Relaxed crystal structures

BaSiF6 (R-3), relaxed in r2SCAN:
{"group": "R-3", "cell": {"a": 7.177, "c": 6.983}, "sites": [["Ba", "3a", 0, 0, 0], ["Si", "3b", 0, 0, 0.5], ["F", "18f", 0.1316, 0.9126, 0.6429]]}

GaAlF6 (C2/m), relaxed in r2SCAN:
{"group": "C2/m", "cell": {"a": 12.127, "b": 7.059, "c": 7.181, "beta": 89.77}, "sites": [["Ga", "2b", 0, 0.5, 0], ["Al", "4e", 0.25, 0.25, 0], ["Al", "2d", 0, 0.5, 0.5], ["Ga", "4f", 0.25, 0.25, 0.5], ["F", "4i", 0.2207, 0, 0.9591], ["F", "4i", 0.2083, 0, 0.5484], ["F", "8j", 0.3931, 0.1909, 0.0401], ["F", "8j", 0.398, 0.1799, 0.4595], ["F", "4i", 0.5355, 0, 0.2553], ["F", "8j", 0.2207, 0.2154, 0.244]]}
